Relaxed surfaces of WO8Ta2 (Cmcm)

Miller indices refer to the conventional cell with roughly a = 12.7 Å, b = 3.8 Å, c = 12.8 Å. A slab's termination, or an adsorbate's site, needn't be the most stable one. Unless it was free, the lattice is the bulk crystal's, which may come from another functional.

A (100) slab (32 O, 8 Ta and 4 W atoms), relaxed in r2SCAN+rVV10:
44
Lattice="3.7857 0 0 0 12.6858 0 0 0 26.1456" pbc="T T F"
O 1.514 3.171 7.382
O 2.272 9.514 7.382
Ta 3.161 3.171 8.177
Ta 0.624 9.514 8.177
O 3.706 1.328 8.483
O 3.706 5.015 8.483
O 0.08 7.671 8.483
O 0.08 11.358 8.483
W 0 0 9.807
W 0 6.343 9.807
O 1.893 0 9.886
O 2.536 3.171 9.914
O 1.893 6.343 9.886
O 1.25 9.514 9.914
O 0.044 1.38 11.18
O 0.044 4.963 11.18
O 3.742 7.723 11.18
O 3.742 11.306 11.18
Ta 3.455 3.171 11.681
Ta 0.331 9.514 11.681
O 1.62 3.171 12.383
O 2.165 9.514 12.383
O 3.513 3.171 13.762
O 0.272 9.514 13.762
Ta 1.562 3.171 14.465
Ta 2.224 9.514 14.465
O 1.937 1.38 14.966
O 1.937 4.963 14.966
O 1.849 7.723 14.966
O 1.849 11.306 14.966
O 0.643 3.171 16.231
O 3.143 9.514 16.231
O 0 0 16.26
W 1.893 0 16.338
O 0 6.343 16.26
W 1.893 6.343 16.338
O 1.813 1.328 17.663
O 1.813 5.015 17.663
O 1.972 7.671 17.663
O 1.972 11.358 17.663
Ta 1.269 3.171 17.969
Ta 2.517 9.514 17.969
O 3.407 3.171 18.764
O 0.379 9.514 18.764

A (001) slab (16 O, 4 Ta and 2 W atoms), relaxed in r2SCAN+rVV10 with the first 9 atoms held:
22
Lattice="3.7857 0 0 1.8929 6.3294 0 0 0 27.5858" pbc="T T F"
O 1.233 0 11.972
Ta 4.241 1.761 11.972
O 2.271 2.458 11.972
O 4.164 3.871 11.972
Ta 2.348 4.568 11.972
O 3.801 1.347 13.793
O 1.908 4.982 13.793
W 0 0 15.144
O 1.893 0 15.144
O 0.101 0.021 7.395
W 3.77 0.002 9.083
O 3.865 6.311 9.261
O 3.908 1.605 10.075
O 2.02 4.721 10.089
O 3.795 1.701 16.345
O 1.907 5.35 16.656
Ta 3.797 2.201 18.058
O 1.904 2.693 18.342
O 3.798 4.289 18.477
Ta 1.905 4.885 18.848
O 3.797 0.552 18.89
O 1.906 4.669 20.549

A (100) slab (48 O, 12 Ta and 6 W atoms), relaxed in r2SCAN+rVV10 with the first 26 atoms held:
66
Lattice="3.7857 0 0 0 12.6858 0 0 0 32.475" pbc="T T F"
O 1.515 3.171 12.366
O 2.271 9.514 12.366
O 3.407 3.171 13.779
O 0.378 9.514 13.779
Ta 1.438 3.171 14.476
Ta 2.348 9.514 14.476
O 1.878 1.351 14.89
O 1.878 4.992 14.89
O 1.908 7.694 14.89
O 1.908 11.335 14.89
O 0 0 16.238
W 1.893 0 16.238
O 0.66 3.171 16.238
O 0 6.343 16.238
W 1.893 6.343 16.238
O 3.126 9.514 16.238
O 1.878 1.351 17.585
O 1.878 4.992 17.585
O 1.908 7.694 17.585
O 1.908 11.335 17.585
Ta 1.438 3.171 17.999
Ta 2.348 9.514 17.999
O 3.407 3.171 18.696
O 0.378 9.514 18.696
O 1.515 3.171 20.109
O 2.271 9.514 20.109
O 1.544 3.171 7.359
O 2.242 9.514 7.359
Ta 3.181 3.171 8.17
Ta 0.604 9.514 8.17
O 3.729 1.336 8.5
O 3.729 5.007 8.5
O 0.057 7.679 8.5
O 0.057 11.35 8.5
W 0 0 9.826
W 0 6.343 9.826
O 1.893 0 9.891
O 2.507 3.171 9.896
O 1.893 6.343 9.891
O 1.278 9.514 9.896
O 3.771 1.378 11.196
O 3.771 4.965 11.196
O 0.014 7.72 11.196
O 0.014 11.308 11.196
Ta 3.356 3.171 11.677
Ta 0.43 9.514 11.677
Ta 3.356 3.171 20.798
Ta 0.43 9.514 20.798
O 3.771 1.378 21.279
O 3.771 4.965 21.279
O 0.014 7.72 21.279
O 0.014 11.308 21.279
W 0 0 22.649
O 1.893 0 22.584
O 2.507 3.171 22.579
W 0 6.343 22.649
O 1.893 6.343 22.584
O 1.278 9.514 22.579
O 3.729 1.336 23.975
O 3.729 5.007 23.975
O 0.057 7.679 23.975
O 0.057 11.35 23.975
Ta 3.181 3.171 24.305
Ta 0.604 9.514 24.305
O 1.544 3.171 25.116
O 2.242 9.514 25.116
